Relaxed structures from a DFT study of these cases:
- a 2-atom Ru cluster on Pt(111)
- a single Ru adatom on Pt(111)
- a 3-atom Ru cluster on Pt(111)
- a 4-atom Ru cluster on Pt(111)
- a 5-atom Ru cluster on Pt(111)
- a 6-atom Ru cluster on Pt(111)

They can include metastable forms and reference structures, such as a clean host or a free molecule. Learned potentials proposed many of the starting structures, and made any amorphous part.

A slab (Pt64Ru3, net moment 4.6 μB), relaxed in RPBE with the first 32 atoms held:
67
Lattice="11.2939 0 0 5.6469 9.7808 0 0 0 25.7336" pbc="T T F"
Pt 1.412 0.815 2.034
Pt 4.235 0.815 2.034
Pt 7.059 0.815 2.034
Pt 9.883 0.815 2.034
Pt 2.824 3.26 2.034
Pt 5.647 3.26 2.034
Pt 8.471 3.26 2.034
Pt 11.294 3.26 2.034
Pt 4.235 5.705 2.034
Pt 7.059 5.705 2.034
Pt 9.883 5.705 2.034
Pt 12.706 5.705 2.034
Pt 5.647 8.15 2.034
Pt 8.471 8.15 2.034
Pt 11.294 8.15 2.034
Pt 14.117 8.15 2.034
Pt 2.824 1.631 4.339
Pt 5.647 1.631 4.339
Pt 8.471 1.631 4.339
Pt 11.294 1.631 4.339
Pt 4.235 4.076 4.339
Pt 7.059 4.076 4.339
Pt 9.883 4.076 4.339
Pt 12.706 4.076 4.339
Pt 5.647 6.521 4.339
Pt 8.471 6.521 4.339
Pt 11.294 6.521 4.339
Pt 14.117 6.521 4.339
Pt 7.059 8.966 4.339
Pt 9.883 8.966 4.339
Pt 12.706 8.966 4.339
Pt 15.529 8.966 4.339
Pt 2.824 0.002 6.618
Pt 5.657 0.006 6.607
Pt 11.284 0.006 6.607
Pt 4.238 2.452 6.64
Pt 7.05 2.451 6.637
Pt 9.891 2.451 6.636
Pt 12.703 2.452 6.64
Pt 5.644 4.886 6.64
Pt 8.471 4.88 6.607
Pt 11.298 4.886 6.639
Pt 7.058 7.336 6.618
Pt 9.883 7.336 6.618
Pt 12.712 7.336 6.64
Pt 15.523 7.336 6.64
Pt 14.118 9.772 6.637
Pt 2.824 4.891 6.658
Pt 1.387 0.768 8.946
Pt 4.261 0.769 8.946
Pt 2.824 3.118 8.911
Pt 7.113 5.708 8.946
Pt 9.829 5.708 8.945
Pt 4.359 5.778 8.912
Pt 12.582 5.778 8.911
Pt 5.676 8.197 8.946
Pt 11.266 8.197 8.945
Pt 7.07 0.822 8.97
Pt 9.873 0.822 8.971
Pt 8.471 3.249 8.971
Pt 8.471 8.151 8.952
Pt 5.71 3.225 9.066
Pt 11.231 3.225 9.065
Pt 14.118 8.224 9.065
Ru 4.053 4.181 10.938
Ru 12.885 4.18 10.937
Ru 14.116 6.312 10.937

A slab (Pt64Ru3, net moment 3 μB), relaxed in PBEsol with the first 32 atoms held:
67
Lattice="11.0829 0 0 5.5415 9.5981 0 0 0 25.2529" pbc="T T F"
Pt 1.386 0.799 1.996
Pt 4.156 0.799 1.996
Pt 6.927 0.799 1.996
Pt 9.698 0.799 1.996
Pt 2.771 3.199 1.996
Pt 5.542 3.199 1.996
Pt 8.312 3.199 1.996
Pt 11.083 3.199 1.996
Pt 4.156 5.599 1.996
Pt 6.927 5.599 1.996
Pt 9.698 5.599 1.996
Pt 12.469 5.599 1.996
Pt 5.542 7.998 1.996
Pt 8.312 7.998 1.996
Pt 11.083 7.998 1.996
Pt 13.853 7.998 1.996
Pt 2.771 1.6 4.258
Pt 5.542 1.6 4.258
Pt 8.312 1.6 4.258
Pt 11.083 1.6 4.258
Pt 4.156 4 4.258
Pt 6.927 4 4.258
Pt 9.698 4 4.258
Pt 12.469 4 4.258
Pt 5.542 6.399 4.258
Pt 8.312 6.399 4.258
Pt 11.083 6.399 4.258
Pt 13.853 6.399 4.258
Pt 6.927 8.799 4.258
Pt 9.698 8.799 4.258
Pt 12.469 8.799 4.258
Pt 15.239 8.799 4.258
Pt 2.771 0.001 6.499
Pt 5.549 0.005 6.488
Pt 11.076 0.005 6.488
Pt 4.163 2.403 6.514
Pt 6.92 2.405 6.517
Pt 9.705 2.404 6.517
Pt 12.462 2.403 6.514
Pt 2.771 4.8 6.529
Pt 5.543 4.793 6.514
Pt 8.312 4.792 6.488
Pt 11.082 4.793 6.514
Pt 6.927 7.199 6.499
Pt 9.698 7.199 6.499
Pt 12.474 7.204 6.514
Pt 15.234 7.204 6.514
Pt 13.854 9.59 6.517
Pt 2.771 3.062 8.729
Pt 4.276 5.669 8.729
Pt 12.348 5.669 8.728
Pt 1.363 0.756 8.78
Pt 4.178 0.756 8.779
Pt 6.935 0.805 8.8
Pt 9.69 0.805 8.8
Pt 8.312 3.192 8.8
Pt 6.976 5.603 8.78
Pt 9.648 5.603 8.779
Pt 5.569 8.041 8.78
Pt 8.312 7.999 8.782
Pt 11.056 8.041 8.779
Pt 5.596 3.169 8.894
Pt 11.029 3.169 8.893
Pt 13.854 8.062 8.894
Ru 3.977 4.104 10.711
Ru 12.646 4.104 10.711
Ru 13.853 6.193 10.711

A slab (Pt64Ru3, net moment 0.2 μB), relaxed in RPBE with the first 32 atoms held:
67
Lattice="11.2939 0 0 5.6469 9.7808 0 0 0 25.7336" pbc="T T F"
Pt 1.412 0.815 2.034
Pt 4.235 0.815 2.034
Pt 7.059 0.815 2.034
Pt 9.883 0.815 2.034
Pt 2.824 3.26 2.034
Pt 5.647 3.26 2.034
Pt 8.471 3.26 2.034
Pt 11.294 3.26 2.034
Pt 4.235 5.705 2.034
Pt 7.059 5.705 2.034
Pt 9.883 5.705 2.034
Pt 12.706 5.705 2.034
Pt 5.647 8.15 2.034
Pt 8.471 8.15 2.034
Pt 11.294 8.15 2.034
Pt 14.117 8.15 2.034
Pt 2.824 1.631 4.339
Pt 5.647 1.631 4.339
Pt 8.471 1.631 4.339
Pt 11.294 1.631 4.339
Pt 4.235 4.076 4.339
Pt 7.059 4.076 4.339
Pt 9.883 4.076 4.339
Pt 12.706 4.076 4.339
Pt 5.647 6.521 4.339
Pt 8.471 6.521 4.339
Pt 11.294 6.521 4.339
Pt 14.117 6.521 4.339
Pt 7.059 8.966 4.339
Pt 9.883 8.966 4.339
Pt 12.706 8.966 4.339
Pt 15.529 8.966 4.339
Pt 5.66 0.029 6.628
Pt 8.458 0.028 6.628
Pt 1.412 2.428 6.603
Pt 4.244 2.468 6.628
Pt 9.873 2.466 6.627
Pt 5.648 4.896 6.632
Pt 8.468 4.895 6.634
Pt 11.297 4.898 6.609
Pt 14.112 4.898 6.608
Pt 12.706 7.348 6.609
Pt 9.882 7.359 6.627
Pt 15.53 7.36 6.628
Pt 8.477 9.778 6.636
Pt 16.935 9.775 6.637
Pt 7.058 2.48 6.673
Pt 7.059 7.338 6.67
Pt 2.76 3.28 8.944
Pt 11.357 3.279 8.944
Pt 7.046 5.703 8.911
Pt 12.704 5.748 8.948
Pt 4.171 5.752 8.923
Pt 9.937 5.752 8.924
Pt 1.411 0.818 8.966
Pt 4.234 0.863 8.953
Pt 7.058 0.91 8.982
Pt 9.884 0.858 8.952
Pt 5.46 3.262 9.037
Pt 8.659 3.258 9.033
Pt 11.346 8.206 8.952
Pt 14.064 8.204 8.952
Pt 5.502 8.252 9.024
Pt 8.616 8.255 9.016
Ru 7.069 3.984 10.808
Ru 7.074 7.373 10.786
Ru 7.105 5.699 12.253

A slab (Pt64Ru3), relaxed in PBEsol with the first 32 atoms held:
67
Lattice="11.0829 0 0 5.5415 9.5981 0 0 0 25.2529" pbc="T T F"
Pt 1.386 0.799 1.996
Pt 4.156 0.799 1.996
Pt 6.927 0.799 1.996
Pt 9.698 0.799 1.996
Pt 2.771 3.199 1.996
Pt 5.542 3.199 1.996
Pt 8.312 3.199 1.996
Pt 11.083 3.199 1.996
Pt 4.156 5.599 1.996
Pt 6.927 5.599 1.996
Pt 9.698 5.599 1.996
Pt 12.469 5.599 1.996
Pt 5.542 7.998 1.996
Pt 8.312 7.998 1.996
Pt 11.083 7.998 1.996
Pt 13.853 7.998 1.996
Pt 2.771 1.6 4.258
Pt 5.542 1.6 4.258
Pt 8.312 1.6 4.258
Pt 11.083 1.6 4.258
Pt 4.156 4 4.258
Pt 6.927 4 4.258
Pt 9.698 4 4.258
Pt 12.469 4 4.258
Pt 5.542 6.399 4.258
Pt 8.312 6.399 4.258
Pt 11.083 6.399 4.258
Pt 13.853 6.399 4.258
Pt 6.927 8.799 4.258
Pt 9.698 8.799 4.258
Pt 12.469 8.799 4.258
Pt 15.239 8.799 4.258
Pt 5.555 0.025 6.506
Pt 8.3 0.025 6.506
Pt 1.386 2.385 6.483
Pt 4.161 2.417 6.501
Pt 6.927 2.43 6.548
Pt 9.693 2.417 6.501
Pt 5.541 4.802 6.508
Pt 8.313 4.802 6.508
Pt 11.088 4.805 6.49
Pt 13.85 4.806 6.49
Pt 6.927 7.206 6.549
Pt 9.701 7.218 6.504
Pt 12.469 7.208 6.489
Pt 15.236 7.218 6.504
Pt 8.319 9.596 6.511
Pt 16.618 9.596 6.511
Pt 6.927 5.59 8.74
Pt 1.386 0.797 8.795
Pt 4.156 0.84 8.779
Pt 9.698 0.84 8.779
Pt 6.927 0.885 8.813
Pt 2.713 3.215 8.774
Pt 11.141 3.215 8.774
Pt 4.107 5.639 8.762
Pt 9.748 5.638 8.762
Pt 12.469 5.635 8.779
Pt 11.134 8.045 8.782
Pt 13.803 8.045 8.782
Pt 5.399 8.091 8.833
Pt 8.455 8.092 8.833
Pt 5.364 3.196 8.851
Pt 8.49 3.196 8.85
Ru 6.927 3.894 10.607
Ru 6.927 7.241 10.577
Ru 6.928 5.589 12.01

A slab (Pt64Ru4, net moment 0.9 μB), relaxed in r2SCAN+rVV10 with the first 32 atoms held:
68
Lattice="11.1036 0 0 5.5518 9.616 0 0 0 25.3" pbc="T T F"
Pt 1.388 0.801 2
Pt 4.164 0.801 2
Pt 6.94 0.801 2
Pt 9.716 0.801 2
Pt 2.776 3.205 2
Pt 5.552 3.205 2
Pt 8.328 3.205 2
Pt 11.104 3.205 2
Pt 4.164 5.609 2
Pt 6.94 5.609 2
Pt 9.716 5.609 2
Pt 12.492 5.609 2
Pt 5.552 8.013 2
Pt 8.328 8.013 2
Pt 11.104 8.013 2
Pt 13.879 8.013 2
Pt 2.776 1.603 4.266
Pt 5.552 1.603 4.266
Pt 8.328 1.603 4.266
Pt 11.104 1.603 4.266
Pt 4.164 4.007 4.266
Pt 6.94 4.007 4.266
Pt 9.716 4.007 4.266
Pt 12.492 4.007 4.266
Pt 5.552 6.411 4.266
Pt 8.328 6.411 4.266
Pt 11.104 6.411 4.266
Pt 13.879 6.411 4.266
Pt 6.94 8.815 4.266
Pt 9.716 8.815 4.266
Pt 12.492 8.815 4.266
Pt 15.267 8.815 4.266
Pt 2.786 0.01 6.547
Pt 5.552 0.023 6.499
Pt 8.334 0.026 6.5
Pt 1.389 2.398 6.525
Pt 4.172 2.389 6.543
Pt 6.943 2.419 6.539
Pt 9.714 2.392 6.547
Pt 5.546 4.812 6.534
Pt 8.334 4.809 6.536
Pt 4.192 7.179 6.489
Pt 6.938 7.222 6.511
Pt 9.685 7.176 6.49
Pt 12.491 7.158 6.465
Pt 11.097 0.014 6.55
Pt 2.782 4.784 6.554
Pt 11.096 4.786 6.557
Pt 11.075 8.027 8.572
Pt 13.915 8.026 8.569
Pt 1.402 0.788 8.842
Pt 2.806 3.155 8.841
Pt 11.105 3.154 8.848
Pt 5.552 3.262 8.841
Pt 6.95 5.625 8.821
Pt 5.586 8.022 8.822
Pt 8.313 8.018 8.819
Pt 6.952 0.957 8.876
Pt 8.355 3.258 8.851
Pt 12.505 5.474 8.869
Pt 4.162 0.827 8.958
Pt 9.744 0.828 8.966
Pt 4.199 5.593 8.951
Pt 9.703 5.588 8.95
Ru 11.3 6.831 10.804
Ru 13.7 6.832 10.803
Ru 11.312 9.125 10.808
Ru 13.692 9.122 10.804

A slab (Pt64Ru4, net moment 1.1 μB), relaxed in r2SCAN+rVV10 with the first 32 atoms held:
68
Lattice="11.1036 0 0 5.5518 9.616 0 0 0 25.3" pbc="T T F"
Pt 1.388 0.801 2
Pt 4.164 0.801 2
Pt 6.94 0.801 2
Pt 9.716 0.801 2
Pt 2.776 3.205 2
Pt 5.552 3.205 2
Pt 8.328 3.205 2
Pt 11.104 3.205 2
Pt 4.164 5.609 2
Pt 6.94 5.609 2
Pt 9.716 5.609 2
Pt 12.492 5.609 2
Pt 5.552 8.013 2
Pt 8.328 8.013 2
Pt 11.104 8.013 2
Pt 13.879 8.013 2
Pt 2.776 1.603 4.266
Pt 5.552 1.603 4.266
Pt 8.328 1.603 4.266
Pt 11.104 1.603 4.266
Pt 4.164 4.007 4.266
Pt 6.94 4.007 4.266
Pt 9.716 4.007 4.266
Pt 12.492 4.007 4.266
Pt 5.552 6.411 4.266
Pt 8.328 6.411 4.266
Pt 11.104 6.411 4.266
Pt 13.879 6.411 4.266
Pt 6.94 8.815 4.266
Pt 9.716 8.815 4.266
Pt 12.492 8.815 4.266
Pt 15.267 8.815 4.266
Pt 2.772 0.023 6.507
Pt 8.327 0.005 6.517
Pt 11.109 0.013 6.502
Pt 4.186 2.414 6.532
Pt 6.929 2.403 6.517
Pt 9.728 2.409 6.521
Pt 12.503 2.435 6.511
Pt 2.786 4.818 6.509
Pt 5.561 4.803 6.535
Pt 8.338 4.814 6.542
Pt 11.105 4.808 6.536
Pt 6.932 7.21 6.519
Pt 12.481 7.223 6.531
Pt 15.261 7.212 6.507
Pt 11.091 9.603 6.528
Pt 9.716 7.209 6.569
Pt 8.302 3.073 8.741
Pt 4.172 0.838 8.835
Pt 6.925 0.783 8.814
Pt 9.732 0.787 8.816
Pt 1.381 0.887 8.809
Pt 2.817 3.231 8.822
Pt 4.173 5.632 8.821
Pt 9.811 5.64 8.831
Pt 12.56 5.625 8.808
Pt 6.944 5.746 8.805
Pt 13.905 8.022 8.825
Pt 5.494 8.071 8.808
Pt 8.201 8.165 8.783
Pt 5.548 3.229 8.93
Pt 11.178 3.19 8.881
Pt 11.191 8.077 8.899
Ru 9.471 7.333 10.692
Ru 9.596 4.017 10.772
Ru 7.227 4.3 10.792
Ru 8.732 5.739 12.113

A slab (Pt64Ru4, net moment 2.7 μB), relaxed in r2SCAN+rVV10 with the first 32 atoms held:
68
Lattice="11.1036 0 0 5.5518 9.616 0 0 0 25.3" pbc="T T F"
Pt 1.388 0.801 2
Pt 4.164 0.801 2
Pt 6.94 0.801 2
Pt 9.716 0.801 2
Pt 2.776 3.205 2
Pt 5.552 3.205 2
Pt 8.328 3.205 2
Pt 11.104 3.205 2
Pt 4.164 5.609 2
Pt 6.94 5.609 2
Pt 9.716 5.609 2
Pt 12.492 5.609 2
Pt 5.552 8.013 2
Pt 8.328 8.013 2
Pt 11.104 8.013 2
Pt 13.879 8.013 2
Pt 2.776 1.603 4.266
Pt 5.552 1.603 4.266
Pt 8.328 1.603 4.266
Pt 11.104 1.603 4.266
Pt 4.164 4.007 4.266
Pt 6.94 4.007 4.266
Pt 9.716 4.007 4.266
Pt 12.492 4.007 4.266
Pt 5.552 6.411 4.266
Pt 8.328 6.411 4.266
Pt 11.104 6.411 4.266
Pt 13.879 6.411 4.266
Pt 6.94 8.815 4.266
Pt 9.716 8.815 4.266
Pt 12.492 8.815 4.266
Pt 15.267 8.815 4.266
Pt 2.75 0.008 6.512
Pt 5.531 0.016 6.514
Pt 8.313 0.012 6.516
Pt 4.145 2.426 6.512
Pt 6.916 2.411 6.518
Pt 9.725 2.408 6.514
Pt 12.469 2.419 6.531
Pt 8.314 4.818 6.531
Pt 11.107 4.803 6.516
Pt 13.882 4.816 6.509
Pt 9.7 7.233 6.519
Pt 12.477 7.223 6.516
Pt 15.259 7.22 6.516
Pt 16.651 9.612 6.509
Pt 5.563 4.822 6.571
Pt 6.936 7.198 6.572
Pt 8.344 3.105 8.714
Pt 9.813 5.655 8.717
Pt 4.106 0.838 8.805
Pt 6.889 0.794 8.827
Pt 9.702 0.772 8.809
Pt 1.339 0.853 8.83
Pt 2.708 3.226 8.831
Pt 4.098 5.637 8.82
Pt 12.511 5.64 8.808
Pt 13.845 8.036 8.813
Pt 5.497 8.058 8.82
Pt 11.091 8.068 8.825
Pt 5.417 3.181 8.861
Pt 6.849 5.661 8.927
Pt 8.286 8.147 8.864
Pt 11.094 3.214 8.958
Ru 6.946 3.789 10.757
Ru 9.331 4.232 10.832
Ru 8.505 6.508 10.761
Ru 7.451 5.301 12.352

A slab (Pt64Ru4, net moment 2.5 μB), relaxed in RPBE with the first 32 atoms held:
68
Lattice="11.2939 0 0 5.6469 9.7808 0 0 0 25.7336" pbc="T T F"
Pt 1.412 0.815 2.034
Pt 4.235 0.815 2.034
Pt 7.059 0.815 2.034
Pt 9.883 0.815 2.034
Pt 2.824 3.26 2.034
Pt 5.647 3.26 2.034
Pt 8.471 3.26 2.034
Pt 11.294 3.26 2.034
Pt 4.235 5.705 2.034
Pt 7.059 5.705 2.034
Pt 9.883 5.705 2.034
Pt 12.706 5.705 2.034
Pt 5.647 8.15 2.034
Pt 8.471 8.15 2.034
Pt 11.294 8.15 2.034
Pt 14.117 8.15 2.034
Pt 2.824 1.631 4.339
Pt 5.647 1.631 4.339
Pt 8.471 1.631 4.339
Pt 11.294 1.631 4.339
Pt 4.235 4.076 4.339
Pt 7.059 4.076 4.339
Pt 9.883 4.076 4.339
Pt 12.706 4.076 4.339
Pt 5.647 6.521 4.339
Pt 8.471 6.521 4.339
Pt 11.294 6.521 4.339
Pt 14.117 6.521 4.339
Pt 7.059 8.966 4.339
Pt 9.883 8.966 4.339
Pt 12.706 8.966 4.339
Pt 15.529 8.966 4.339
Pt 5.647 0.024 6.617
Pt 8.477 0.024 6.618
Pt 1.415 2.439 6.635
Pt 5.64 4.892 6.645
Pt 8.483 4.892 6.645
Pt 4.263 7.304 6.6
Pt 7.062 7.341 6.616
Pt 9.861 7.304 6.601
Pt 12.708 7.289 6.58
Pt 2.835 0.011 6.656
Pt 11.288 0.01 6.656
Pt 4.241 2.433 6.65
Pt 9.883 2.433 6.651
Pt 7.062 2.455 6.653
Pt 2.83 4.872 6.67
Pt 11.295 4.872 6.671
Pt 11.26 8.157 8.724
Pt 14.161 8.156 8.724
Pt 1.417 0.795 8.986
Pt 7.065 0.968 9.039
Pt 2.843 3.198 8.985
Pt 11.285 3.199 8.985
Pt 5.638 3.311 8.985
Pt 8.492 3.312 8.985
Pt 12.713 5.559 9.033
Pt 7.064 5.712 8.964
Pt 5.682 8.146 8.958
Pt 8.445 8.147 8.958
Pt 4.226 0.836 9.112
Pt 9.903 0.836 9.114
Pt 4.261 5.679 9.107
Pt 9.869 5.68 9.106
Ru 11.506 6.954 10.986
Ru 13.922 6.955 10.986
Ru 11.515 9.271 10.986
Ru 13.912 9.272 10.987

A slab (Pt64Ru4, net moment 0.3 μB), relaxed in PBEsol with the first 32 atoms held:
68
Lattice="11.0829 0 0 5.5415 9.5981 0 0 0 25.2529" pbc="T T F"
Pt 1.386 0.799 1.996
Pt 4.156 0.799 1.996
Pt 6.927 0.799 1.996
Pt 9.698 0.799 1.996
Pt 2.771 3.199 1.996
Pt 5.542 3.199 1.996
Pt 8.312 3.199 1.996
Pt 11.083 3.199 1.996
Pt 4.156 5.599 1.996
Pt 6.927 5.599 1.996
Pt 9.698 5.599 1.996
Pt 12.469 5.599 1.996
Pt 5.542 7.998 1.996
Pt 8.312 7.998 1.996
Pt 11.083 7.998 1.996
Pt 13.853 7.998 1.996
Pt 2.771 1.6 4.258
Pt 5.542 1.6 4.258
Pt 8.312 1.6 4.258
Pt 11.083 1.6 4.258
Pt 4.156 4 4.258
Pt 6.927 4 4.258
Pt 9.698 4 4.258
Pt 12.469 4 4.258
Pt 5.542 6.399 4.258
Pt 8.312 6.399 4.258
Pt 11.083 6.399 4.258
Pt 13.853 6.399 4.258
Pt 6.927 8.799 4.258
Pt 9.698 8.799 4.258
Pt 12.469 8.799 4.258
Pt 15.239 8.799 4.258
Pt 2.781 0.008 6.535
Pt 5.54 0.026 6.491
Pt 8.318 0.027 6.492
Pt 11.077 0.008 6.535
Pt 1.388 2.392 6.513
Pt 4.16 2.387 6.528
Pt 6.929 2.413 6.526
Pt 9.699 2.387 6.528
Pt 2.779 4.779 6.542
Pt 5.537 4.8 6.524
Pt 8.321 4.801 6.524
Pt 11.079 4.779 6.543
Pt 12.47 7.149 6.452
Pt 4.187 7.166 6.477
Pt 6.929 7.205 6.501
Pt 9.67 7.166 6.478
Pt 11.056 8 8.552
Pt 13.886 7.999 8.551
Pt 1.389 0.779 8.813
Pt 2.788 3.142 8.814
Pt 11.074 3.142 8.813
Pt 5.532 3.243 8.813
Pt 8.331 3.243 8.812
Pt 12.474 5.459 8.849
Pt 6.931 5.605 8.795
Pt 5.567 7.994 8.798
Pt 8.293 7.994 8.798
Pt 4.147 0.817 8.93
Pt 9.716 0.817 8.931
Pt 6.931 0.941 8.854
Pt 4.179 5.575 8.923
Pt 9.683 5.575 8.923
Ru 11.28 6.814 10.77
Ru 13.669 6.814 10.771
Ru 11.291 9.099 10.766
Ru 13.658 9.099 10.766

A slab (Pt64Ru4, net moment 1.8 μB), relaxed in RPBE with the first 32 atoms held:
68
Lattice="11.2939 0 0 5.6469 9.7808 0 0 0 25.7336" pbc="T T F"
Pt 1.412 0.815 2.034
Pt 4.235 0.815 2.034
Pt 7.059 0.815 2.034
Pt 9.883 0.815 2.034
Pt 2.824 3.26 2.034
Pt 5.647 3.26 2.034
Pt 8.471 3.26 2.034
Pt 11.294 3.26 2.034
Pt 4.235 5.705 2.034
Pt 7.059 5.705 2.034
Pt 9.883 5.705 2.034
Pt 12.706 5.705 2.034
Pt 5.647 8.15 2.034
Pt 8.471 8.15 2.034
Pt 11.294 8.15 2.034
Pt 14.117 8.15 2.034
Pt 2.824 1.631 4.339
Pt 5.647 1.631 4.339
Pt 8.471 1.631 4.339
Pt 11.294 1.631 4.339
Pt 4.235 4.076 4.339
Pt 7.059 4.076 4.339
Pt 9.883 4.076 4.339
Pt 12.706 4.076 4.339
Pt 5.647 6.521 4.339
Pt 8.471 6.521 4.339
Pt 11.294 6.521 4.339
Pt 14.117 6.521 4.339
Pt 7.059 8.966 4.339
Pt 9.883 8.966 4.339
Pt 12.706 8.966 4.339
Pt 15.529 8.966 4.339
Pt 2.797 0.002 6.624
Pt 5.622 0.016 6.616
Pt 8.455 0.01 6.62
Pt 4.221 2.469 6.624
Pt 7.038 2.454 6.628
Pt 9.883 2.452 6.624
Pt 12.677 2.462 6.638
Pt 11.29 4.888 6.625
Pt 14.119 4.896 6.612
Pt 12.691 7.346 6.62
Pt 15.522 7.341 6.62
Pt 9.866 7.351 6.629
Pt 16.938 9.778 6.612
Pt 5.664 4.901 6.686
Pt 8.458 4.899 6.656
Pt 7.059 7.317 6.686
Pt 9.869 0.784 8.944
Pt 4.17 0.854 8.949
Pt 8.456 3.127 8.875
Pt 12.727 5.735 8.944
Pt 9.992 5.788 8.876
Pt 6.997 0.794 8.962
Pt 1.36 0.87 8.968
Pt 5.509 3.233 9.038
Pt 2.751 3.28 8.968
Pt 4.162 5.731 8.955
Pt 5.591 8.203 8.955
Pt 11.284 8.218 8.962
Pt 14.084 8.172 8.951
Pt 8.427 8.285 9.039
Pt 11.263 3.28 9.1
Pt 6.953 5.766 9.095
Ru 7.066 3.903 10.944
Ru 8.62 6.599 10.943
Ru 9.48 4.308 10.964
Ru 7.657 5.358 12.606

A slab (Pt64Ru4, net moment 1.4 μB), relaxed in PBEsol with the first 32 atoms held:
68
Lattice="11.0829 0 0 5.5415 9.5981 0 0 0 25.2529" pbc="T T F"
Pt 1.386 0.799 1.996
Pt 4.156 0.799 1.996
Pt 6.927 0.799 1.996
Pt 9.698 0.799 1.996
Pt 2.771 3.199 1.996
Pt 5.542 3.199 1.996
Pt 8.312 3.199 1.996
Pt 11.083 3.199 1.996
Pt 4.156 5.599 1.996
Pt 6.927 5.599 1.996
Pt 9.698 5.599 1.996
Pt 12.469 5.599 1.996
Pt 5.542 7.998 1.996
Pt 8.312 7.998 1.996
Pt 11.083 7.998 1.996
Pt 13.853 7.998 1.996
Pt 2.771 1.6 4.258
Pt 5.542 1.6 4.258
Pt 8.312 1.6 4.258
Pt 11.083 1.6 4.258
Pt 4.156 4 4.258
Pt 6.927 4 4.258
Pt 9.698 4 4.258
Pt 12.469 4 4.258
Pt 5.542 6.399 4.258
Pt 8.312 6.399 4.258
Pt 11.083 6.399 4.258
Pt 13.853 6.399 4.258
Pt 6.927 8.799 4.258
Pt 9.698 8.799 4.258
Pt 12.469 8.799 4.258
Pt 15.239 8.799 4.258
Pt 2.747 0.004 6.501
Pt 5.52 0.013 6.499
Pt 8.298 0.008 6.501
Pt 4.141 2.419 6.502
Pt 6.906 2.403 6.502
Pt 9.704 2.401 6.498
Pt 12.445 2.414 6.516
Pt 2.774 4.806 6.493
Pt 8.3 4.807 6.524
Pt 11.085 4.793 6.498
Pt 9.685 7.216 6.502
Pt 12.454 7.208 6.501
Pt 15.231 7.204 6.501
Pt 5.538 9.593 6.493
Pt 5.554 4.809 6.556
Pt 6.925 7.184 6.556
Pt 8.299 3.079 8.694
Pt 9.796 5.671 8.693
Pt 1.339 0.847 8.795
Pt 4.1 0.834 8.779
Pt 6.872 0.78 8.8
Pt 9.685 0.771 8.776
Pt 2.707 3.217 8.795
Pt 4.095 5.624 8.789
Pt 12.488 5.625 8.776
Pt 5.49 8.04 8.789
Pt 13.823 8.017 8.784
Pt 8.27 8.121 8.85
Pt 11.073 8.056 8.801
Pt 5.416 3.176 8.85
Pt 11.058 3.215 8.918
Pt 6.841 5.65 8.911
Ru 6.944 3.817 10.735
Ru 9.328 4.214 10.748
Ru 8.483 6.478 10.735
Ru 7.549 5.243 12.37

A slab (Pt64Ru5), relaxed in r2SCAN+rVV10 with the first 32 atoms held:
69
Lattice="11.1036 0 0 5.5518 9.616 0 0 0 25.3" pbc="T T F"
Pt 1.388 0.801 2
Pt 4.164 0.801 2
Pt 6.94 0.801 2
Pt 9.716 0.801 2
Pt 2.776 3.205 2
Pt 5.552 3.205 2
Pt 8.328 3.205 2
Pt 11.104 3.205 2
Pt 4.164 5.609 2
Pt 6.94 5.609 2
Pt 9.716 5.609 2
Pt 12.492 5.609 2
Pt 5.552 8.013 2
Pt 8.328 8.013 2
Pt 11.104 8.013 2
Pt 13.879 8.013 2
Pt 2.776 1.603 4.266
Pt 5.552 1.603 4.266
Pt 8.328 1.603 4.266
Pt 11.104 1.603 4.266
Pt 4.164 4.007 4.266
Pt 6.94 4.007 4.266
Pt 9.716 4.007 4.266
Pt 12.492 4.007 4.266
Pt 5.552 6.411 4.266
Pt 8.328 6.411 4.266
Pt 11.104 6.411 4.266
Pt 13.879 6.411 4.266
Pt 6.94 8.815 4.266
Pt 9.716 8.815 4.266
Pt 12.492 8.815 4.266
Pt 15.267 8.815 4.266
Pt 2.781 0.015 6.527
Pt 5.554 0.008 6.544
Pt 8.335 0.003 6.538
Pt 1.403 2.402 6.527
Pt 4.153 2.399 6.513
Pt 6.96 2.397 6.522
Pt 9.731 2.389 6.524
Pt 2.784 4.807 6.544
Pt 5.555 4.829 6.522
Pt 8.337 4.814 6.529
Pt 11.115 4.803 6.507
Pt 4.17 7.218 6.538
Pt 6.934 7.234 6.524
Pt 9.716 7.225 6.507
Pt 12.494 7.214 6.521
Pt 16.641 9.608 6.559
Pt 5.508 3.182 8.644
Pt 6.931 0.693 8.828
Pt 1.368 0.791 8.843
Pt 11.142 3.207 8.827
Pt 8.46 3.275 8.8
Pt 12.463 5.613 8.829
Pt 4.066 5.657 8.827
Pt 7.066 5.691 8.8
Pt 9.794 5.655 8.817
Pt 8.348 8.048 8.826
Pt 11.092 7.988 8.829
Pt 13.876 8.011 8.826
Pt 4.091 0.751 8.916
Pt 9.745 0.794 8.939
Pt 2.695 3.169 8.916
Pt 5.56 8.044 8.939
Ru 5.587 1.741 10.828
Ru 8.116 1.773 10.835
Ru 6.779 3.916 10.75
Ru 4.299 3.969 10.829
Ru 5.593 6.144 10.835
